Relaxed crystal structures

NaCl (Fm-3m), relaxed in r2SCAN:
{"group": "Fm-3m", "cell": {"a": 5.606}, "sites": [["Na", "4a", 0, 0, 0], ["Cl", "4b", 0.5, 0.5, 0.5]]}

Na2MgCl4 (Pbam), relaxed in r2SCAN:
{"group": "Pbam", "cell": {"a": 6.879, "b": 11.881, "c": 3.799}, "sites": [["Mg", "2a", 0, 0, 0], ["Na", "4h", 0.0838, 0.3193, 0.5], ["Cl", "4h", 0.2373, 0.0444, 0.5], ["Cl", "4g", 0.3781, 0.3047, 0]]}

Na3ScCl6 (P21/c), relaxed in r2SCAN:
{"group": "P2_1/n", "cell": {"a": 6.651, "b": 7.142, "c": 9.894, "beta": 90.45}, "sites": [["Sc", "2a", 0, 0, 0], ["Na", "2d", 0, 0, 0.5], ["Na", "4e", 0.5335, 0.9136, 0.2449], ["Cl", "4e", 0.1379, 0.0535, 0.2334], ["Cl", "4e", 0.6956, 0.1779, 0.0644], ["Cl", "4e", 0.1657, 0.296, 0.9252]]}

Na3Y3C2Cl4 (P-3m1), relaxed in r2SCAN:
{"group": "P-3m1", "cell": {"a": 3.728, "c": 19.825}, "sites": [["Y", "1a", 0, 0, 0], ["C", "2d", "1/3", "2/3", 0.0802], ["Y", "2d", "2/3", "1/3", 0.1353], ["Cl", "2c", 0, 0, 0.2433], ["Na", "2d", "1/3", "2/3", 0.3288], ["Cl", "2d", "2/3", "1/3", 0.4144], ["Na", "1b", 0, 0, 0.5]]}

Na3Sc3C2Cl4 (P-3m1), relaxed in r2SCAN:
{"group": "P-3m1", "cell": {"a": 3.525, "c": 19.461}, "sites": [["Sc", "1a", 0, 0, 0], ["C", "2d", "1/3", "2/3", 0.0741], ["Sc", "2d", "2/3", "1/3", 0.124], ["Cl", "2c", 0, 0, 0.2277], ["Na", "2d", "1/3", "2/3", 0.3187], ["Cl", "2d", "2/3", "1/3", 0.4094], ["Na", "1b", 0, 0, 0.5]]}

Na2Ca2NCl3 (R-3m), relaxed in r2SCAN:
{"group": "R-3m", "cell": {"a": 3.737, "c": 39.804}, "sites": [["N", "3a", 0, 0, 0], ["Na", "6c", 0, 0, 0.1241], ["Cl", "6c", 0, 0, 0.2517], ["Ca", "6c", 0, 0, 0.3636], ["Cl", "3b", 0, 0, 0.5]]}

Lu3C2Cl (P-3m1), relaxed in r2SCAN:
{"group": "P-3m1", "cell": {"a": 3.544, "c": 9.457}, "sites": [["Lu", "1a", 0, 0, 0], ["C", "2d", "1/3", "2/3", 0.1618], ["Lu", "2d", "2/3", "1/3", 0.2753], ["Cl", "1b", 0, 0, 0.5]]}

Y3C2Cl (P-3m1), relaxed in r2SCAN:
{"group": "P-3m1", "cell": {"a": 3.663, "c": 9.729}, "sites": [["Y", "1a", 0, 0, 0], ["C", "2d", "1/3", "2/3", 0.1638], ["Y", "2d", "2/3", "1/3", 0.2782], ["Cl", "1b", 0, 0, 0.5]]}
